Relaxed surfaces of FePd4 (I4/m)

Miller indices refer to the conventional cell with roughly a = 6.2 Å, c = 3.9 Å. A slab's termination, or an adsorbate's site, needn't be the most stable one. Unless it was free, the lattice is the bulk crystal's, which may come from another functional.

A (001) slab (4 Fe and 16 Pd atoms, net moment 18.2 μB), relaxed in RPBE:
20
Lattice="6.2332 0 0 0 6.2332 0 0 0 20.1813" pbc="T T F"
Pd 2.43 1.241 7.133
Pd 4.992 2.43 7.133
Pd 1.241 3.803 7.133
Pd 3.803 4.992 7.133
Fe 0 0 7.38
Fe 3.117 3.117 9.036
Pd 4.374 0.634 9.109
Pd 0.634 1.859 9.109
Pd 5.599 4.374 9.109
Pd 1.859 5.599 9.109
Fe 0 0 11.145
Pd 2.482 1.258 11.072
Pd 4.975 2.482 11.072
Pd 1.258 3.751 11.072
Pd 3.751 4.975 11.072
Fe 3.117 3.117 12.802
Pd 4.358 0.686 13.048
Pd 0.686 1.876 13.048
Pd 5.547 4.358 13.048
Pd 1.876 5.547 13.048

A (001) slab with H added as an adsorbate (4 Fe, 1 H and 16 Pd atoms, net moment 18.2 μB), relaxed in RPBE with the first 10 atoms held:
21
Lattice="6.2332 0 0 0 6.2332 0 0 0 20.1813" pbc="T T F"
Pd 2.43 1.241 5.883
Pd 4.992 2.43 5.883
Pd 1.241 3.803 5.883
Pd 3.803 4.992 5.883
Fe 0 0 6.13
Fe 3.117 3.117 7.786
Pd 4.374 0.634 7.859
Pd 0.634 1.859 7.859
Pd 5.599 4.374 7.859
Pd 1.859 5.599 7.859
Pd 2.484 1.251 9.82
Pd 4.961 2.495 9.82
Pd 1.266 3.753 9.825
Pd 3.755 4.983 9.832
Fe 6.229 0.015 9.89
Fe 3.11 3.102 11.549
Pd 4.341 0.71 11.809
Pd 0.688 1.874 11.796
Pd 5.558 4.382 11.818
Pd 1.885 5.55 11.843
H 0.605 4.964 12.828

A (001) slab with H added as an adsorbate (4 Fe, 1 H and 16 Pd atoms, net moment 18.1 μB), relaxed in RPBE with the first 10 atoms held:
21
Lattice="6.2332 0 0 0 6.2332 0 0 0 20.1813" pbc="T T F"
Pd 2.43 1.241 5.883
Pd 4.992 2.43 5.883
Pd 1.241 3.803 5.883
Pd 3.803 4.992 5.883
Fe 0 0 6.13
Fe 3.117 3.117 7.786
Pd 4.374 0.634 7.859
Pd 0.634 1.859 7.859
Pd 5.599 4.374 7.859
Pd 1.859 5.599 7.859
Fe 0 0 9.823
Pd 2.499 1.264 9.83
Pd 4.969 2.499 9.83
Pd 1.264 3.734 9.83
Pd 3.734 4.969 9.83
Fe 3.117 3.117 11.559
Pd 4.384 0.671 11.805
Pd 0.671 1.849 11.805
Pd 5.562 4.384 11.805
Pd 1.849 5.562 11.805
H 0 0 12.21

A (121) slab (4 Fe and 16 Pd atoms, net moment 18.3 μB), relaxed in RPBE:
20
Lattice="4.8266 0 0 2.4051 6.9619 0 0 0 21.1392" pbc="T T F"
Pd 3.217 2.813 7.138
Pd 3.187 5.555 7.137
Pd 5.637 6.912 7.148
Pd 0.8 1.395 7.161
Fe 5.629 4.172 7.373
Fe 4.826 0.006 9.409
Pd 2.417 1.388 9.442
Pd 2.403 4.193 9.439
Pd 4.821 5.591 9.411
Pd 4.851 2.757 9.455
Pd 1.579 0.024 11.684
Pd 4.013 1.393 11.697
Fe 1.604 2.775 11.73
Pd 4.015 4.152 11.729
Pd 6.432 5.549 11.701
Fe 3.206 5.571 13.766
Pd 0.804 1.386 13.978
Pd 3.198 2.831 13.992
Pd 5.648 4.188 14.002
Pd 5.618 6.93 14.001

A (121) slab with H added as an adsorbate (8 Fe, 1 H and 32 Pd atoms, net moment 36.3 μB), relaxed in RPBE with the first 20 atoms held:
41
Lattice="-2.4215 6.9619 0 -9.6532 0 0 0 0 21.1392" pbc="T T F"
Pd -8.854 1.395 5.911
Pd -4.027 1.395 5.911
Pd -6.436 2.813 5.888
Pd -1.61 2.813 5.888
Pd -11.293 5.555 5.887
Pd -6.467 5.555 5.887
Pd -8.843 6.912 5.898
Pd -4.016 6.912 5.898
Fe -8.851 4.172 6.123
Fe -4.024 4.172 6.123
Fe -9.654 0.006 8.159
Fe -4.827 0.006 8.159
Pd -7.236 1.388 8.192
Pd -2.41 1.388 8.192
Pd -9.628 2.757 8.205
Pd -4.802 2.757 8.205
Pd -7.25 4.193 8.189
Pd -2.423 4.193 8.189
Pd -9.659 5.591 8.161
Pd -4.833 5.591 8.161
Pd -8.08 0.014 10.431
Pd -3.258 0.025 10.439
Pd -0.817 1.387 10.449
Pd -5.646 1.393 10.455
Fe -8.054 2.768 10.481
Fe -3.235 2.777 10.481
Pd -10.475 4.146 10.486
Pd -5.646 4.151 10.478
Pd -8.055 5.543 10.453
Pd -3.229 5.546 10.463
Fe -6.46 5.546 12.522
Fe -11.276 5.576 12.52
Pd -8.843 1.376 12.729
Pd -6.466 2.822 12.736
Pd -4.017 4.179 12.746
Pd -8.877 6.916 12.747
Pd -4.053 1.365 12.772
Pd -1.625 2.824 12.764
Pd -8.841 4.182 12.755
Pd -4.04 6.907 12.782
H -2.424 1.395 13.576

A (121) slab with H added as an adsorbate (8 Fe, 1 H and 32 Pd atoms, net moment 36.3 μB), relaxed in RPBE with the first 20 atoms held:
41
Lattice="-2.4215 6.9619 0 -9.6532 0 0 0 0 21.1392" pbc="T T F"
Pd -8.854 1.395 5.911
Pd -4.027 1.395 5.911
Pd -6.436 2.813 5.888
Pd -1.61 2.813 5.888
Pd -11.293 5.555 5.887
Pd -6.467 5.555 5.887
Pd -8.843 6.912 5.898
Pd -4.016 6.912 5.898
Fe -8.851 4.172 6.123
Fe -4.024 4.172 6.123
Fe -9.654 0.006 8.159
Fe -4.827 0.006 8.159
Pd -7.236 1.388 8.192
Pd -2.41 1.388 8.192
Pd -9.628 2.757 8.205
Pd -4.802 2.757 8.205
Pd -7.25 4.193 8.189
Pd -2.423 4.193 8.189
Pd -9.659 5.591 8.161
Pd -4.833 5.591 8.161
Pd -8.081 0.019 10.433
Pd -3.259 0.022 10.435
Pd -5.647 1.391 10.447
Pd -0.818 1.394 10.452
Fe -8.054 2.771 10.482
Fe -3.223 2.768 10.479
Pd -10.47 4.149 10.479
Pd -5.639 4.153 10.482
Pd -8.052 5.545 10.451
Pd -3.23 5.551 10.45
Fe -11.28 5.564 12.517
Fe -6.451 5.57 12.518
Pd -8.857 1.382 12.725
Pd -6.481 2.829 12.73
Pd -8.848 4.189 12.748
Pd -8.869 6.927 12.744
Pd -4.038 6.912 12.739
Pd -4.039 1.37 12.765
Pd -1.622 2.818 12.788
Pd -4.012 4.188 12.784
H -3.232 2.771 13.639

A (121) slab with S added as an adsorbate (8 Fe, 32 Pd and 1 S atoms, net moment 35.9 μB), relaxed in RPBE with the first 20 atoms held:
41
Lattice="-2.4215 6.9619 0 -9.6532 0 0 0 0 21.1392" pbc="T T F"
Pd -8.854 1.395 5.911
Pd -4.027 1.395 5.911
Pd -6.436 2.813 5.888
Pd -1.61 2.813 5.888
Pd -11.293 5.555 5.887
Pd -6.467 5.555 5.887
Pd -8.843 6.912 5.898
Pd -4.016 6.912 5.898
Fe -8.851 4.172 6.123
Fe -4.024 4.172 6.123
Fe -9.654 0.006 8.159
Fe -4.827 0.006 8.159
Pd -7.236 1.388 8.192
Pd -2.41 1.388 8.192
Pd -9.628 2.757 8.205
Pd -4.802 2.757 8.205
Pd -7.25 4.193 8.189
Pd -2.423 4.193 8.189
Pd -9.659 5.591 8.161
Pd -4.833 5.591 8.161
Pd -8.091 0.025 10.413
Pd -5.646 1.372 10.434
Pd -8.059 5.532 10.447
Pd -5.673 6.961 10.431
Pd -0.841 1.399 10.475
Fe -3.23 2.748 10.463
Fe -8.063 2.766 10.489
Pd -10.477 4.146 10.488
Pd -5.631 4.132 10.487
Pd -3.228 5.547 10.456
Fe -6.466 5.555 12.515
Fe -11.234 5.604 12.576
Pd -4.042 1.34 12.714
Pd -8.864 1.361 12.718
Pd -6.485 2.779 12.715
Pd -8.876 6.915 12.73
Pd -1.614 2.761 12.82
Pd -8.813 4.173 12.763
Pd -4.107 4.166 12.806
Pd -4.058 6.902 12.77
S -2.339 4.424 14.29

A (121) slab with S added as an adsorbate (8 Fe, 32 Pd and 1 S atoms, net moment 35.7 μB), relaxed in RPBE with the first 20 atoms held:
41
Lattice="-2.4215 6.9619 0 -9.6532 0 0 0 0 21.1392" pbc="T T F"
Pd -8.854 1.395 5.911
Pd -4.027 1.395 5.911
Pd -6.436 2.813 5.888
Pd -1.61 2.813 5.888
Pd -11.293 5.555 5.887
Pd -6.467 5.555 5.887
Pd -8.843 6.912 5.898
Pd -4.016 6.912 5.898
Fe -8.851 4.172 6.123
Fe -4.024 4.172 6.123
Fe -9.654 0.006 8.159
Fe -4.827 0.006 8.159
Pd -7.236 1.388 8.192
Pd -2.41 1.388 8.192
Pd -9.628 2.757 8.205
Pd -4.802 2.757 8.205
Pd -7.25 4.193 8.189
Pd -2.423 4.193 8.189
Pd -9.659 5.591 8.161
Pd -4.833 5.591 8.161
Pd -8.073 0.027 10.426
Pd -3.255 0.036 10.44
Pd -8.051 5.566 10.448
Pd -3.223 5.564 10.447
Pd -5.629 1.411 10.471
Pd -0.815 1.387 10.452
Fe -8.046 2.79 10.48
Fe -3.228 2.784 10.483
Pd -10.466 4.156 10.47
Pd -5.645 4.167 10.473
Fe -11.275 5.562 12.516
Fe -6.522 5.464 12.595
Pd -8.852 1.397 12.708
Pd -6.473 2.819 12.733
Pd -1.63 2.839 12.717
Pd -8.849 4.175 12.744
Pd -4 4.162 12.721
Pd -4.08 1.39 12.835
Pd -8.925 6.914 12.753
Pd -3.962 6.93 12.82
S -5.748 6.672 14.267

A (121) slab with OH added as an adsorbate (8 Fe, 1 H, 1 O and 32 Pd atoms, net moment 37.1 μB), relaxed in RPBE with the first 20 atoms held:
42
Lattice="-2.4215 6.9619 0 -9.6532 0 0 0 0 21.1392" pbc="T T F"
Pd -8.854 1.395 5.911
Pd -4.027 1.395 5.911
Pd -6.436 2.813 5.888
Pd -1.61 2.813 5.888
Pd -11.293 5.555 5.887
Pd -6.467 5.555 5.887
Pd -8.843 6.912 5.898
Pd -4.016 6.912 5.898
Fe -8.851 4.172 6.123
Fe -4.024 4.172 6.123
Fe -9.654 0.006 8.159
Fe -4.827 0.006 8.159
Pd -7.236 1.388 8.192
Pd -2.41 1.388 8.192
Pd -9.628 2.757 8.205
Pd -4.802 2.757 8.205
Pd -7.25 4.193 8.189
Pd -2.423 4.193 8.189
Pd -9.659 5.591 8.161
Pd -4.833 5.591 8.161
Pd -8.071 0.033 10.424
Pd -5.635 1.397 10.434
Pd -3.213 5.579 10.431
Pd -3.249 0.007 10.451
Pd -0.826 1.393 10.466
Fe -8.042 2.79 10.478
Fe -3.217 2.778 10.476
Pd -10.461 4.158 10.477
Pd -5.637 4.167 10.485
Pd -8.041 5.556 10.454
Fe -11.255 5.6 12.512
Pd -8.834 1.408 12.708
Pd -4.017 1.454 12.671
Pd -6.449 2.824 12.718
Pd -1.591 2.856 12.746
Pd -8.82 4.197 12.746
Pd -3.937 4.191 12.696
Fe -6.473 5.548 12.66
Pd -8.873 6.943 12.736
Pd -3.979 6.961 12.812
O -5.69 6.098 14.31
H -5.359 5.422 14.929

A (121) slab with OH added as an adsorbate (8 Fe, 1 H, 1 O and 32 Pd atoms, net moment 37 μB), relaxed in RPBE with the first 20 atoms held:
42
Lattice="-2.4215 6.9619 0 -9.6532 0 0 0 0 21.1392" pbc="T T F"
Pd -8.854 1.395 5.911
Pd -4.027 1.395 5.911
Pd -6.436 2.813 5.888
Pd -1.61 2.813 5.888
Pd -11.293 5.555 5.887
Pd -6.467 5.555 5.887
Pd -8.843 6.912 5.898
Pd -4.016 6.912 5.898
Fe -8.851 4.172 6.123
Fe -4.024 4.172 6.123
Fe -9.654 0.006 8.159
Fe -4.827 0.006 8.159
Pd -7.236 1.388 8.192
Pd -2.41 1.388 8.192
Pd -9.628 2.757 8.205
Pd -4.802 2.757 8.205
Pd -7.25 4.193 8.189
Pd -2.423 4.193 8.189
Pd -9.659 5.591 8.161
Pd -4.833 5.591 8.161
Pd -5.64 1.397 10.44
Pd -0.812 1.392 10.442
Pd -8.041 5.561 10.438
Pd -8.075 0.007 10.45
Pd -3.224 0.027 10.452
Fe -8.052 2.774 10.482
Fe -3.209 2.783 10.468
Pd -10.461 4.16 10.481
Pd -5.64 4.159 10.461
Pd -3.205 5.56 10.459
Fe -6.442 5.583 12.513
Pd -4.019 1.4 12.709
Pd -8.824 1.471 12.669
Pd -1.625 2.827 12.719
Pd -6.448 2.852 12.734
Pd -8.817 4.228 12.745
Pd -4.037 4.16 12.703
Fe -11.259 5.539 12.659
Pd -8.828 6.959 12.735
Pd -4.082 6.921 12.816
O -2.262 6.17 14.325
H -2.543 5.506 14.979
